Relaxed structures: I41md NbP(103) on Cc Cu2SiSe3(010)

5 cells of NbP(103) on 3 of Cu2SiSe3(010), with [3-1-1] along [101]; the film is strained by +0.8% and −1.1% in the plane and +0.2% along its normal. The learned potential PET-MAD placed the film on the substrate, for up to three pairs of terminations. DFT then relaxed up to 6 Å on each side of the interface, with the rest of the substrate held and the rest of the film rigid, and the same atoms of each slab alone.

The interface (48 Cu, 50 Nb, 50 P, 72 Se and 24 Si atoms), relaxed in r2SCAN+rVV10:
244
Lattice="-4.5452 6.3166 0 -15.4141 -6.3166 0 0 0 48" pbc="T T F"
Se -17.592 -0.908 6.778
Se -10.939 -0.908 6.778
Se -4.286 -0.908 6.778
Se -15.346 -3.877 6.936
Se -13.238 2.44 6.936
Se -6.585 2.44 6.936
Si -17.223 -2.92 7.632
Si -10.57 -2.92 7.632
Si -8.462 3.396 7.632
Cu -14.851 -6.053 7.782
Cu -12.743 0.263 7.782
Cu -6.09 0.263 7.782
Se -12.015 -4.019 8.93
Cu -16.703 -0.162 8.877
Cu -10.049 -0.162 8.877
Cu -3.396 -0.162 8.877
Se -9.907 2.298 8.93
Se -3.254 2.298 8.93
Cu -14.309 -3.243 9.023
Cu -12.201 3.074 9.023
Cu -5.548 3.074 9.023
Se -14.34 -0.817 9.149
Se -7.686 -0.816 9.149
Se -5.579 5.5 9.149
Cu -11.051 -3.156 10.938
Cu -8.943 3.161 10.938
Cu -2.29 3.161 10.938
Se -15.406 -4.074 11.046
Se -17.68 -0.764 10.992
Se -11.027 -0.764 10.992
Se -4.374 -0.764 10.992
Si -13.204 -0.161 10.966
Si -6.551 -0.161 10.966
Se -13.298 2.242 11.046
Se -6.645 2.242 11.046
Si -4.443 6.156 10.966
Se -14.359 -0.912 12.89
Se -7.706 -0.912 12.89
Se -5.598 5.404 12.89
Se -12.065 -3.931 12.96
Si -14.235 -3.311 12.961
Cu -16.632 -0.002 12.985
Cu -9.979 -0.002 12.985
Cu -3.326 -0.002 12.985
Se -9.957 2.386 12.96
Se -3.304 2.386 12.96
Si -12.127 3.006 12.961
Si -5.474 3.006 12.961
Se -15.375 -3.958 14.799
Cu -19.905 -0.017 14.834
Cu -13.252 -0.017 14.834
Cu -6.598 -0.017 14.834
Se -13.267 2.358 14.799
Se -6.614 2.358 14.799
Cu -17.632 -3.175 14.949
Cu -10.979 -3.175 14.949
Cu -8.871 3.141 14.949
Se -17.647 -0.8 14.984
Se -10.994 -0.8 14.984
Se -4.341 -0.8 14.984
Cu -14.36 -3.161 16.797
Se -14.338 -0.773 16.823
Se -7.684 -0.773 16.823
Si -16.508 -0.152 16.822
Si -9.854 -0.152 16.822
Si -3.201 -0.152 16.822
Cu -12.252 3.156 16.797
Cu -5.599 3.156 16.797
Se -5.577 5.544 16.823
Se -12.087 -4.071 16.893
Se -9.979 2.246 16.893
Se -3.326 2.246 16.893
Se -17.686 -0.912 18.733
Se -11.033 -0.912 18.733
Se -4.38 -0.912 18.733
Se -15.392 -3.931 18.802
Si -17.562 -3.311 18.804
Si -10.909 -3.311 18.804
Cu -13.306 -0.002 18.828
Cu -6.653 -0.002 18.828
Se -13.284 2.386 18.802
Se -6.63 2.386 18.802
Si -8.801 3.006 18.804
Cu -4.545 6.314 18.828
Se -12.048 -3.958 20.642
Se -9.94 2.358 20.642
Se -3.287 2.358 20.642
Cu -16.578 -0.017 20.676
Cu -9.925 -0.017 20.676
Cu -3.272 -0.017 20.676
Cu -14.305 -3.175 20.792
Se -14.32 -0.8 20.827
Se -7.667 -0.8 20.827
Cu -12.198 3.141 20.792
Cu -5.544 3.141 20.792
Se -5.56 5.517 20.827
Cu -11.033 -3.161 22.64
Cu -8.925 3.156 22.64
Cu -2.272 3.156 22.64
Se -15.413 -4.071 22.735
Se -17.664 -0.773 22.666
Se -11.011 -0.773 22.666
Se -4.358 -0.773 22.666
Si -19.834 -0.152 22.665
Si -13.181 -0.152 22.665
Si -6.528 -0.152 22.665
Se -13.305 2.246 22.735
Se -6.652 2.246 22.735
Se -7.809 -0.921 24.511
Se -12.047 -3.952 24.65
Se -14.306 -0.929 24.599
Cu -3.253 -0.034 24.626
Se -3.358 2.334 24.553
Se -9.945 2.354 24.628
Se -5.572 5.403 24.599
Si -14.239 -3.371 24.687
Cu -16.574 -0.028 24.677
Si -12.101 3.009 24.661
Si -5.52 3.004 24.67
Cu -10.138 -0.011 24.759
Cu -6.749 0.172 26.346
Cu -17.536 -3.32 26.439
Se -4.573 -0.757 26.433
Cu -12.887 -0.075 26.399
Cu -19.819 -0.06 26.534
Se -13.188 2.288 26.523
Se -15.289 -4.023 26.552
Cu -10.9 -3.233 26.601
Se -17.594 -0.962 26.618
Se -6.612 2.517 26.578
Cu -8.878 3.225 26.563
Se -10.719 -0.883 26.894
Se -13.888 -1.367 28.204
Si -3.783 0.335 28.235
Se -3.683 2.667 28.23
Si -16.083 -0.575 28.264
Se -7.494 -0.646 28.449
Se -1.606 -0.345 28.378
Se -11.521 -4.624 28.45
Se -9.918 2.386 28.633
Si -9.619 0.072 28.685
Cu -12.464 2.921 28.787
Cu -6.483 3.839 29.442
Cu -13.326 -3.56 29.571
P -4.697 -0.043 30.243
P -13.671 1.382 30.296
P -2.65 2.522 30.34
P -16.037 -1.189 30.396
P -6.979 -2.475 30.682
P -14.001 -5.378 30.844
P -7.253 2.243 30.805
P -11.633 -2.612 30.917
Nb -13.563 -1.036 30.901
P -9.531 -0.371 30.924
Nb -9.115 3.864 30.948
Nb -15.697 -3.606 31.026
Nb -2.315 0.087 30.981
Nb -11.353 1.456 30.954
P -5.068 4.702 31.017
Nb -7.056 -0.151 31.422
Nb -15.998 1.187 31.444
Nb -9.248 -2.754 31.558
Nb -18.154 -1.485 31.61
Nb -4.845 2.272 31.551
P -14.365 -2.545 32.809
P -12.186 -0.046 32.804
P -9.973 2.448 32.836
P -7.81 4.972 32.819
P -1.109 1.201 32.852
Nb -14.084 -5.029 33.396
Nb -11.923 -2.503 33.412
P -7.866 -1.677 33.416
P -16.766 -0.387 33.403
Nb -9.742 -0.003 33.407
P -5.695 0.797 33.393
P -14.632 2.082 33.401
Nb -7.53 2.519 33.373
P -3.543 3.324 33.452
Nb -5.385 5.053 33.457
Nb -16.513 -2.878 34.05
Nb -5.435 -1.647 34.037
Nb -14.342 -0.356 34.044
Nb -12.159 2.161 34.045
Nb -3.268 0.873 34.069
P -12.714 -4.041 35.296
P -10.533 -1.518 35.298
P -19.417 -0.246 35.309
P -8.36 1.013 35.288
P -6.195 3.523 35.305
Nb -10.279 -3.971 35.93
P -15.131 -1.888 35.929
Nb -8.105 -1.444 35.93
P -4.064 -0.625 35.929
Nb -16.998 -0.181 35.93
P -12.957 0.639 35.929
Nb -5.931 1.082 35.93
P -1.891 1.902 35.929
P -10.783 3.165 35.929
Nb -3.758 3.609 35.93
Nb -14.869 -4.35 36.562
Nb -12.695 -1.824 36.562
Nb -1.628 -0.56 36.562
Nb -10.521 0.703 36.562
Nb -8.347 3.23 36.562
P -8.919 -2.95 37.813
P -17.812 -1.686 37.813
P -6.745 -0.423 37.813
P -15.638 0.84 37.813
P -4.572 2.104 37.813
P -15.648 -5.892 38.398
P -13.475 -3.365 38.398
P -11.301 -0.839 38.398
P -9.127 1.688 38.398
P -6.953 4.214 38.398
Nb -15.364 -1.633 38.459
Nb -4.297 -0.369 38.459
Nb -13.19 0.894 38.459
Nb -2.123 2.157 38.459
Nb -11.016 3.421 38.459
Nb -11.044 -3.296 39.165
Nb -8.87 -0.77 39.165
Nb -17.763 0.494 39.165
Nb -6.696 1.757 39.165
Nb -4.522 4.284 39.165
P -16.103 -3.201 40.385
P -5.036 -1.938 40.385
P -13.929 -0.674 40.385
P -2.862 0.589 40.385
P -11.755 1.852 40.385
Nb -15.891 -5.605 40.764
Nb -13.717 -3.078 40.764
Nb -11.544 -0.551 40.764
Nb -9.37 1.975 40.764
Nb -7.196 4.502 40.764
Nb -7.324 -2.147 41.173
Nb -16.217 -0.883 41.173
Nb -5.15 0.38 41.173
Nb -14.043 1.644 41.173
Nb -2.976 2.907 41.173
P -11.996 -4.706 41.261
P -9.822 -2.179 41.261
P -18.715 -0.916 41.261
P -7.648 0.347 41.261
P -5.475 2.874 41.261

The strained slab of I41md NbP(103) alone (50 Nb and 50 P atoms), relaxed in r2SCAN+rVV10:
100
Lattice="-4.5452 6.3166 0 -15.4141 -6.3166 0 0 0 24" pbc="T T F"
P -6.984 -2.513 6.517
P -15.877 -1.25 6.517
P -4.81 0.013 6.517
P -13.703 1.277 6.517
P -2.636 2.54 6.517
P -13.9 -5.313 7.08
P -11.726 -2.786 7.08
P -9.552 -0.26 7.08
P -7.378 2.267 7.08
P -5.205 4.794 7.08
Nb -15.721 -3.604 7.261
Nb -13.547 -1.078 7.261
Nb -2.481 0.185 7.261
Nb -11.374 1.449 7.261
Nb -9.2 3.976 7.261
Nb -9.269 -2.725 7.679
Nb -18.162 -1.461 7.679
Nb -7.095 -0.198 7.679
Nb -15.988 1.065 7.679
Nb -4.921 2.328 7.679
P -14.334 -2.614 9.065
P -12.16 -0.087 9.065
P -1.093 1.176 9.065
P -9.986 2.44 9.065
P -7.812 4.966 9.065
Nb -14.065 -5.083 9.615
Nb -11.891 -2.557 9.615
P -7.88 -1.728 9.577
P -16.773 -0.464 9.577
Nb -9.717 -0.03 9.615
P -5.707 0.799 9.577
P -14.599 2.062 9.577
Nb -7.543 2.497 9.615
P -3.533 3.325 9.577
Nb -5.37 5.023 9.616
Nb -16.506 -2.923 10.24
Nb -5.439 -1.66 10.24
Nb -14.332 -0.397 10.24
Nb -3.265 0.867 10.24
Nb -12.158 2.13 10.24
P -12.69 -4.085 11.503
P -10.517 -1.558 11.503
P -19.409 -0.295 11.503
P -8.343 0.968 11.503
P -6.169 3.495 11.503
Nb -10.268 -4.007 12.119
P -15.12 -1.924 12.118
Nb -8.095 -1.48 12.119
P -4.054 -0.661 12.118
Nb -16.987 -0.217 12.119
P -12.946 0.603 12.118
Nb -5.921 1.046 12.119
P -1.88 1.866 12.118
P -10.773 3.129 12.118
Nb -3.747 3.573 12.119
Nb -14.858 -4.386 12.751
Nb -12.684 -1.86 12.751
Nb -1.618 -0.596 12.751
Nb -10.511 0.667 12.751
Nb -8.337 3.194 12.751
P -8.909 -2.986 14.002
P -17.801 -1.723 14.002
P -6.735 -0.459 14.002
P -15.628 0.804 14.002
P -4.561 2.067 14.002
P -15.638 -5.928 14.587
P -13.464 -3.402 14.587
Nb -15.353 -1.669 14.648
P -11.29 -0.875 14.587
Nb -4.286 -0.406 14.648
Nb -13.179 0.858 14.648
P -9.116 1.652 14.587
Nb -2.113 2.121 14.648
Nb -11.005 3.385 14.648
P -6.943 4.178 14.587
Nb -11.033 -3.333 15.354
Nb -8.86 -0.806 15.354
Nb -17.752 0.458 15.354
Nb -6.686 1.721 15.354
Nb -4.512 4.247 15.354
P -16.092 -3.237 16.573
P -5.026 -1.974 16.573
P -13.918 -0.711 16.573
P -2.852 0.553 16.573
P -11.745 1.816 16.573
Nb -15.881 -5.641 16.953
Nb -13.707 -3.114 16.953
Nb -11.533 -0.587 16.953
Nb -9.359 1.939 16.953
Nb -7.186 4.466 16.953
Nb -7.313 -2.183 17.361
Nb -16.206 -0.919 17.361
Nb -5.14 0.344 17.361
Nb -14.032 1.607 17.361
Nb -2.966 2.871 17.361
P -11.985 -4.742 17.45
P -9.812 -2.216 17.45
P -18.704 -0.952 17.45
P -7.638 0.311 17.45
P -5.464 2.838 17.45
